Relaxed structures: amorphous Hf35Zr32Si17Ba16 oxide

A learned potential made each cell by melting and quenching, and DFT then relaxed it at 0 K.

A cell of the glass, with its volume free (Ba6Hf12O64Si6Zr11), relaxed in r2SCAN+rVV10:
99
Lattice="11.143 0 0 0 11.143 0 0 0 11.143" pbc="T T T"
O 3.899 3.023 0.161
O 10.499 5.091 0.22
Ba 9.493 2.107 0.331
Si 0.76 5.913 0.281
O 7.741 4.456 0.393
O 2.289 0.798 0.493
O 2.009 4.838 0.479
Zr 8.983 6.391 0.615
O 10.808 10.687 0.714
Hf 1.884 2.722 0.875
O 9.427 8.313 0.856
Si 5.165 2.409 0.988
Zr 1.693 10.153 1.04
Zr 5.161 7.8 1.136
O 4.901 5.788 1.503
O 4.938 0.917 1.566
O 0.699 6.903 1.563
O 8.084 0.35 1.735
O 3.646 9.155 1.659
O 7.275 6.619 1.833
O 0.247 2.892 2.041
O 5.659 3.41 2.14
O 6.701 9.187 2.14
Zr 9.478 9.924 2.072
Zr 7.162 4.613 2.487
O 2.998 2.927 2.631
Hf 6.386 11.086 2.663
O 8.573 3.144 2.796
O 9.549 5.677 2.772
O 0.262 9.415 2.908
O 2.371 10.921 2.994
O 9.97 0.504 3.445
Hf 10.474 4.001 3.435
O 5.022 7.75 3.359
Zr 11.068 7.256 3.475
Zr 7.154 7.741 3.586
O 9.103 8.384 3.574
Hf 3.497 9.132 3.736
Zr 3.386 1.408 3.778
O 6.479 1.701 3.901
Ba 3.608 5.391 4.048
O 2.035 7.658 3.952
O 4.783 10.778 4.121
Hf 8.495 1.61 4.242
O 0.638 5.273 4.197
Hf 0.608 11.124 4.198
O 6.957 5.575 4.278
O 7.499 10.716 4.447
O 1.662 1.609 4.731
O 9.706 3.063 5.123
O 1.98 10.048 5.352
O 10.979 7.662 5.514
O 4.288 1.831 5.626
O 7.005 7.848 5.614
O 3.828 8.367 5.642
Zr 5.985 0.586 5.71
Hf 1.711 8.101 6.023
O 10.873 11.117 6.01
O 7.8 1.534 6.264
Hf 7.138 5.873 6.335
Ba 8.891 9.505 6.355
O 5.05 6.077 6.486
O 3.218 3.82 6.558
O 8.944 5.133 6.788
Ba 0.591 4.792 6.863
Hf 5.283 8.28 6.944
O 6.017 10.171 6.896
O 6.596 4.028 7.022
Si 3.361 2.168 7.086
Hf 8.538 3.219 7.239
Hf 1.365 11.012 7.181
O 2.15 6.728 7.313
O 3.273 0.463 7.379
O 1.657 2.213 7.634
Hf 4.672 4.541 7.796
O 1.306 9.136 7.814
O 10.343 2.806 8.102
O 6.705 7.109 8.09
O 4.451 2.508 8.275
O 4.197 8.689 8.525
O 0.235 0.445 8.824
Si 0.465 2.057 8.783
O 8.109 9.213 8.86
O 3.432 5.513 9.05
O 7.997 3.165 9.209
Zr 2.601 7.629 9.195
Si 7.389 7.877 9.396
Ba 10.517 9.115 9.744
Ba 4.387 11.072 9.675
O 5.723 4.611 9.776
O 8.541 6.809 9.876
O 0.897 6.744 10.036
O 0.804 2.67 10.228
Si 6.956 3.702 10.294
O 2.06 9.328 10.437
O 6.319 8.134 10.606
O 3.71 7.195 10.916
O 6.361 2.312 10.994
Zr 3.983 5.171 10.96

A cell of the glass, with its volume free (Ba5Hf12O63Si6Zr11), relaxed in r2SCAN+rVV10:
97
Lattice="11.1527 0 0 0 11.1527 0 0 0 11.1527" pbc="T T T"
O 9.93 2.283 0.024
O 8.027 4.212 0.24
O 1.14 4.674 0.208
O 4.121 0.044 0.292
O 4.273 5.42 0.273
Ba 10.554 10.799 0.375
Hf 10.315 4.189 0.512
O 9.446 6.18 0.513
Si 7.852 5.799 0.561
O 5.215 2.254 0.723
O 1.631 9.766 0.942
Hf 5.195 7.12 0.951
O 3.059 7.674 0.982
Hf 3.085 1.885 1.08
Hf 2.608 5.43 1.398
O 1.19 1.489 1.626
Ba 7.827 1.834 1.905
O 6.881 6.094 1.868
O 2.731 3.575 2.174
O 5.612 8.603 2.212
O 10.648 3.715 2.427
Hf 1.642 8.351 2.354
O 8.443 10.161 2.508
O 1.288 6.411 2.553
O 10.79 8.682 2.7
O 6.08 0.228 2.897
O 3.473 1.019 2.897
O 4.159 6.169 2.925
Zr 1.014 2.722 3.199
O 7.289 3.812 3.427
Si 9.455 9.278 3.425
Zr 6.56 9.497 3.601
Si 4.755 0.62 3.76
Zr 6.134 5.377 3.754
O 2.896 8.352 3.899
O 8.377 8.185 4.042
Si 3.905 7.136 4.3
O 8.738 1.824 4.472
O 5.501 7.38 4.633
O 10.052 10.152 4.641
O 4.674 10.389 4.65
O 5.135 1.864 4.725
O 0.318 1.828 4.904
O 1.87 3.796 4.877
O 4.887 4.495 5
Hf 8.311 3.653 5.133
O 7.588 5.679 5.145
Ba 0.208 6.788 5.092
O 10.107 4.524 5.473
O 3.155 6.417 5.586
Zr 9.864 0.687 5.663
O 6.698 9.286 5.836
Zr 7.609 7.497 6.042
Si 5.633 2.114 6.242
Zr 3.348 4.359 6.162
Hf 0.38 3.411 6.327
O 6.894 3.098 6.41
Hf 4.91 9.951 6.682
O 9.415 8.027 6.833
O 5.926 0.66 6.898
O 1.463 8.215 6.897
O 8.43 11.139 6.979
O 9.997 2.35 7.147
O 4.334 2.68 7.086
O 1.203 5.136 7.11
O 11.143 10.827 7.068
O 3.147 10.942 7.207
O 4.643 8.041 7.489
O 1.741 2.704 7.801
O 7.105 6.779 7.843
Zr 2.79 7.035 7.829
Hf 9.58 9.767 7.951
Hf 1.487 9.899 8.027
O 3.571 5.063 8.141
Zr 3.167 1.437 8.57
O 5.649 10.06 8.579
Zr 7.157 0.328 8.711
O 7.624 2.358 8.969
Zr 6.266 8.16 9.049
Ba 10.169 6.713 9.075
O 2.707 8.641 9.144
O 7.974 9.247 9.097
Hf 9.531 2.31 9.155
O 11.05 9.22 9.212
O 9.359 0.339 9.299
Zr 1.693 4.371 9.27
O 5.104 1.366 9.388
O 10.694 4.105 9.417
O 1.603 6.34 9.377
Ba 5.722 4.096 9.561
O 2.145 11.143 9.622
O 2.84 2.741 10.243
O 4.974 8.449 10.626
O 6.879 6.65 10.656
Hf 3.154 9.474 10.849
O 6.875 0.286 10.859
Si 5.416 0.93 10.956

A cell of the glass, with its volume free (Ba6Hf12O64Si6Zr11), relaxed in r2SCAN+rVV10:
99
Lattice="11.1614 0 0 0 11.1614 0 0 0 11.1614" pbc="T T T"
O 10.669 10.278 0.141
Si 10.264 5.788 0.152
Hf 5.917 1.987 0.471
O 9.249 6.968 0.637
O 2.232 10.532 0.722
O 5.211 9.578 0.767
Ba 2.693 5.234 0.857
O 5.768 6.417 0.948
O 10.687 4.77 1.317
O 9.431 0.98 1.426
O 8.267 9.214 1.355
O 5.044 3.606 1.455
O 8.12 4.111 1.646
Hf 6.537 8.196 1.569
O 1.635 2.513 1.66
O 2.946 7.869 1.742
Hf 9.733 2.977 1.764
O 4.204 1.241 2.024
Hf 6.426 5.002 2.132
Hf 2.34 0.577 2.338
O 6.714 1.707 2.427
Zr 9.579 10.342 2.361
O 0.383 11.13 2.871
O 7.131 6.695 3.142
Si 1.583 3.179 3.179
O 5.564 8.704 3.347
O 11.127 3.357 3.411
Ba 9.696 6.525 3.437
Zr 4.961 2.452 3.524
O 2.57 4.419 3.473
Zr 3.55 8.409 3.489
Si 7.622 1.312 3.737
O 8.865 2.383 3.711
O 10.315 8.968 3.655
O 2.767 10.306 3.7
O 8.266 10.991 3.805
O 5.594 4.335 3.856
O 2.276 1.914 3.996
O 4.226 6.604 4.105
Zr 0.78 9.887 4.478
O 1.792 8.075 4.68
O 6.452 1.573 4.856
Hf 6.09 7.273 4.952
Zr 10.088 3.166 5.287
O 9.008 4.774 5.32
Hf 3.867 5.005 5.26
O 4.127 2.906 5.42
O 1.148 0.301 5.717
O 7.974 7.37 5.706
O 0.869 3.48 5.837
O 5.168 8.745 6.046
Zr 2.31 2.05 6.186
O 5.428 5.81 6.247
O 9.586 1.461 6.279
O 2.374 5.821 6.309
O 11.118 9.248 6.386
Zr 1.251 7.497 6.616
O 10.798 6.234 6.823
Ba 8.407 9.922 6.764
Zr 8.779 6.014 7.002
O 3.317 0.539 7.28
Ba 5.936 2.287 7.419
O 2.345 9.104 7.44
Zr 4.314 9.93 7.432
O 2.889 3.446 7.626
Zr 0.945 10.693 7.59
O 0.746 1.723 7.794
Si 10.159 1.737 7.813
O 10.182 3.485 7.817
Zr 1.125 4.534 7.871
O 7.616 4.608 7.941
O 6.112 10.795 8.018
O 8.138 7.394 8.415
O 10.266 0.125 8.452
O 1.503 6.66 8.566
O 8.632 1.764 8.717
Ba 5.671 6.305 9.012
O 10.608 8.231 9.243
O 4.443 9.332 9.343
Hf 8.533 3.667 9.482
O 8.287 10.072 9.603
O 1.425 11.052 9.564
O 1.323 4.186 9.723
Si 0.757 7.455 9.73
Ba 2.571 2.065 9.925
O 9.6 5.323 9.916
Hf 8.719 8.186 10.141
Hf 6.196 10.34 10.06
O 4.931 0.92 10.303
O 6.706 3.318 10.285
O 3.671 6.853 10.394
O 1.618 8.689 10.407
Hf 9.239 0.585 10.475
O 6.74 8.258 10.535
O 9.747 2.617 10.841
Si 1.046 10.185 10.834
O 0.537 6.54 11.039
O 7.334 0.624 11.086
Hf 3.609 8.6 11.11

A cell of the glass, with its volume free (Ba5Hf12O63Si6Zr11), relaxed in r2SCAN+rVV10:
97
Lattice="11.1217 0 0 0 11.1217 0 0 0 11.1217" pbc="T T T"
O 2.515 5.122 0.068
O 0.296 8.508 0.166
Zr 1.563 1.538 0.277
O 8.542 2.234 0.611
Hf 1.349 6.735 0.67
O 5.927 2.055 0.83
O 2.965 8.196 0.794
Si 7.193 3.087 0.94
Hf 9.38 0.434 1.016
O 2.061 10.731 1.127
Ba 10.236 4.083 1.215
O 10.994 1.515 1.447
O 6.135 6.63 1.354
O 8.219 8.311 1.424
Si 2.795 4.403 1.52
O 2.226 2.907 1.598
Zr 6.015 0.069 1.814
O 4.388 4.383 1.767
O 10.806 6.46 1.801
Si 6.814 7.879 2.128
Zr 10.216 8.456 2.058
O 7.838 0.397 2.394
O 7.191 3.833 2.375
O 1.91 5.474 2.385
O 5.837 9.142 2.354
O 10.201 10.347 2.42
O 4.106 0.068 2.587
Zr 2.946 9.4 2.568
O 1.256 8.201 2.708
Hf 5.725 5.238 2.914
O 7.119 7.068 3.572
O 4.32 6.398 3.718
Zr 0.635 6.421 3.836
O 10.487 4.942 4.04
O 10.06 7.747 4.007
O 1.895 10.904 3.997
Ba 10.603 1.093 4.305
Hf 3.565 1.005 4.351
O 5.6 1.105 4.465
O 3.471 8.871 4.473
O 5.851 4.227 4.707
O 2.898 2.765 4.791
O 8.789 2.992 4.791
Hf 6.936 2.487 5.108
O 2.029 5.527 5.095
Si 7.301 7.155 5.197
Zr 3.512 6.962 5.38
O 1.165 7.818 5.539
O 7.888 5.728 5.692
Zr 1.831 9.755 5.733
O 10.844 10.069 5.748
Hf 9.699 4.503 5.803
O 8.087 8.427 5.77
O 5.785 7.146 5.857
Hf 10.135 8.249 5.99
O 3.369 0.122 6.144
O 0.231 3.324 6.111
Ba 5.846 10.074 6.225
O 7.759 0.933 6.262
Zr 2.284 3.923 6.288
Hf 5.95 5.148 6.624
O 10.417 6.284 6.674
O 3.95 5.244 6.78
O 6.763 3.328 6.915
O 3.393 8.452 6.992
O 1.364 10.421 7.614
Si 8.401 0.777 7.734
O 2.029 2.245 7.687
O 10.046 1.172 7.875
O 9.438 3.898 7.983
O 1.235 4.753 8.022
O 8.523 10.297 8.013
O 10.579 8.435 8.141
Hf 2.907 0.513 8.243
O 4.955 0.461 8.157
Hf 0.137 2.974 8.278
O 6.821 5.535 8.375
Zr 0.478 6.554 8.493
Si 3.588 8.319 8.6
Hf 10.595 10.4 8.655
O 7.593 1.562 8.909
Zr 7.52 3.723 8.911
O 5.035 7.797 8.993
O 2.234 7.528 9.232
O 5.553 3.218 9.336
O 3.357 9.788 9.3
O 1.002 0.057 9.876
Zr 5.436 1.325 9.883
Ba 7.428 8.743 9.876
O 3.375 1.334 10.157
O 0.45 2.77 10.207
Ba 4.899 5.571 10.315
O 0.028 6.032 10.279
O 9.572 10.491 10.462
Hf 1.915 9.525 10.729
O 7.381 4.255 10.912
O 6.168 10.75 10.994

A cell of the glass, with its volume free (Ba6Hf12O64Si6Zr11), relaxed in r2SCAN+rVV10:
99
Lattice="11.3004 0 0 0 11.3004 0 0 0 11.3004" pbc="T T T"
O 4.362 8.211 0.039
O 2.072 9.582 0.044
O 9.71 7.952 0.093
O 0.769 0.477 0.197
O 10.431 5.383 0.238
O 1.991 3.233 0.334
Zr 11.043 9.67 0.39
O 7.988 3.759 0.521
O 3.464 0.56 0.769
O 3.939 5.551 0.83
Ba 6.644 6.818 0.849
Zr 2.727 7.451 0.806
O 0.594 7.739 0.934
O 9.573 10.937 1.021
Hf 0.244 3.75 1.35
Zr 2.969 2.148 1.933
O 4.678 3.113 1.879
Zr 10.071 6.879 1.925
O 9.83 2.839 2.099
Si 8.436 3.767 2.109
O 0.359 10.111 2.339
Zr 10.508 0.709 2.406
O 8.68 5.362 2.447
O 8.548 8.151 2.358
O 0.861 2.067 2.59
O 11.288 5.245 2.587
Hf 4.224 4.971 2.808
O 2.844 7.01 2.764
O 2.271 4.172 2.895
O 7.4 3.157 3.143
O 5.689 6.21 3.172
O 6.14 10.209 3.175
O 0.082 7.544 3.525
Zr 7.953 9.691 3.455
O 8.882 0.526 3.629
O 3.191 1.296 3.73
Zr 1.382 5.883 3.878
Ba 5.884 1.359 4.207
Hf 0.499 9.374 4.184
O 0.145 0.211 4.379
O 9.834 9.661 4.543
O 4.828 3.809 4.563
Ba 4.812 8.194 4.606
Zr 1.553 1.786 4.763
Ba 7.351 5.262 4.934
O 3.256 5.715 4.915
O 7.565 8.256 4.904
O 2.392 9.55 4.983
O 0.455 5.339 5.54
Hf 9.681 0.345 5.554
Si 3.691 4.307 5.625
O 10.9 2.25 5.693
O 2.472 3.243 5.772
O 7.854 10.709 5.876
O 11.192 8.097 6.2
Hf 9.042 8.715 6.174
Si 2.968 10.447 6.245
O 4.567 10.827 6.206
O 2.15 0.549 6.268
O 9.077 6.732 6.707
O 8.921 1.838 6.974
O 10.472 10.386 6.971
O 4.275 4.418 7.102
Hf 10.907 6.045 7.118
Si 10.428 2.603 7.204
O 6.805 3.418 7.235
O 6.6 6.229 7.333
O 5.239 8.518 7.308
Hf 6.301 10.2 7.432
O 2.497 9.624 7.593
O 10.225 4.114 7.702
Hf 0.587 9.145 7.82
Ba 3.895 1.814 7.883
Si 7.581 2.187 7.915
O 8.002 8.967 7.88
O 6.583 0.936 7.967
O 11.23 1.721 8.266
Zr 5.714 4.83 8.447
O 0.778 7.107 8.364
Hf 7.918 6.984 8.553
O 2.114 3.531 9.089
O 9.773 6.113 9.151
O 5.398 10.271 9.218
O 4.308 6.096 9.322
Zr 4.824 8.334 9.327
O 8.189 2.58 9.368
O 2.443 0.572 9.675
O 7.41 5.274 9.686
O 11.25 9.098 9.695
O 6.633 7.824 9.822
Zr 0.995 2.115 9.893
O 4.865 3.475 9.868
Hf 9.128 4.244 10.181
Hf 11.25 6.965 10.317
Hf 3.246 4.68 10.369
O 1.821 6.175 10.699
O 10.722 3.022 10.821
Si 2.308 11.165 11.148
Ba 6.238 1.753 11.228

A cell of the glass, with its volume free (Ba5Hf13O65Si6Zr11), relaxed in r2SCAN+rVV10:
100
Lattice="11.2479 0 0 0 11.2479 0 0 0 11.2479" pbc="T T T"
O 7.555 1.268 0.185
O 10.699 7.939 0.159
O 5.25 7.555 0.474
O 6.014 3.494 0.715
O 3.507 10.324 0.661
Zr 6.037 5.614 0.768
O 1.619 5.721 0.918
Hf 6.947 8.63 0.883
O 10.119 0.898 1.074
Hf 1.497 2.015 1.103
O 6.184 10.483 1.146
Ba 8.812 3.556 1.164
O 8.725 9.462 1.243
O 4.777 1.348 1.337
O 4.218 5.268 1.511
O 7.723 6.867 1.546
Ba 2.735 7.962 1.473
Si 4.66 11.001 1.538
O 3.003 3.14 1.598
Hf 8.215 0.15 1.757
Hf 9.882 7.652 1.917
O 9.973 5.648 2.063
O 0.149 3.15 2.323
Hf 4.909 3.342 2.502
Hf 0.56 5.2 2.536
O 1.361 0.678 2.588
O 6.493 4.969 2.723
O 0.446 7.47 2.864
O 8.583 1.741 2.996
O 6.273 8.465 2.988
Hf 10.743 1.094 3.07
O 4.502 10.473 3.09
O 9.707 10.66 3.438
Hf 7.213 6.582 3.718
O 8.871 7.924 3.711
O 7.098 10.916 3.682
O 3.043 6.82 3.843
Si 5.884 9.84 3.795
O 5.723 2.275 3.944
O 4.127 4.305 4.186
O 0.849 5.416 4.473
Si 3.975 5.806 4.695
O 0.56 9.395 4.801
O 2.913 1.963 4.886
O 5.439 6.621 4.874
Zr 1.26 7.469 4.913
Zr 8.359 1.019 4.967
O 10.314 1.663 4.952
Zr 9.77 9.223 5.035
O 8.212 5.549 5.06
O 5.405 9.462 5.274
Ba 2.632 10.84 5.352
Zr 4.578 2.489 5.613
Ba 0.869 3.282 5.841
O 10.72 7.412 5.874
O 8.941 10.72 6.055
O 2.819 8.336 6.15
O 3.477 5.747 6.266
O 7.649 2.202 6.425
Zr 4.713 7.954 6.413
O 5.115 0.759 6.535
O 8.336 8.151 6.466
Zr 9.281 6.227 6.561
O 5.676 3.833 7.111
O 10.703 5.007 7.32
O 3.231 3.101 7.354
Si 7.022 3.07 7.613
O 5.278 6.588 7.863
O 5.751 9.141 7.928
O 8.076 4.184 8.126
Hf 4.101 4.849 8.073
Hf 5.936 11.218 8.132
O 2.53 0.36 8.245
Hf 8.104 8.822 8.347
O 0.47 2.729 8.422
O 8.566 6.635 8.54
O 7.823 10.787 8.563
O 6.578 2.051 8.828
Hf 2.29 2.245 9.01
Zr 0.273 4.828 9.117
O 2.337 4.889 9.068
O 9.942 9.046 9.069
O 0.364 6.89 9.218
Si 8.402 5.234 9.349
Zr 5.186 7.632 9.61
O 3.551 8.613 9.58
Ba 10.146 0.468 9.666
O 4.894 0.188 9.81
Si 11.161 8.277 9.891
Zr 2.768 10.469 9.902
O 1.005 9.495 10.02
O 4.003 2.965 10.054
O 9.722 4.673 10.109
O 4.553 5.631 10.102
O 7.081 8.413 10.11
O 7.226 5.317 10.407
O 1.812 0.924 10.674
Hf 5.726 1.889 10.746
O 1.252 3.423 10.799
Zr 3.003 4.595 11.203
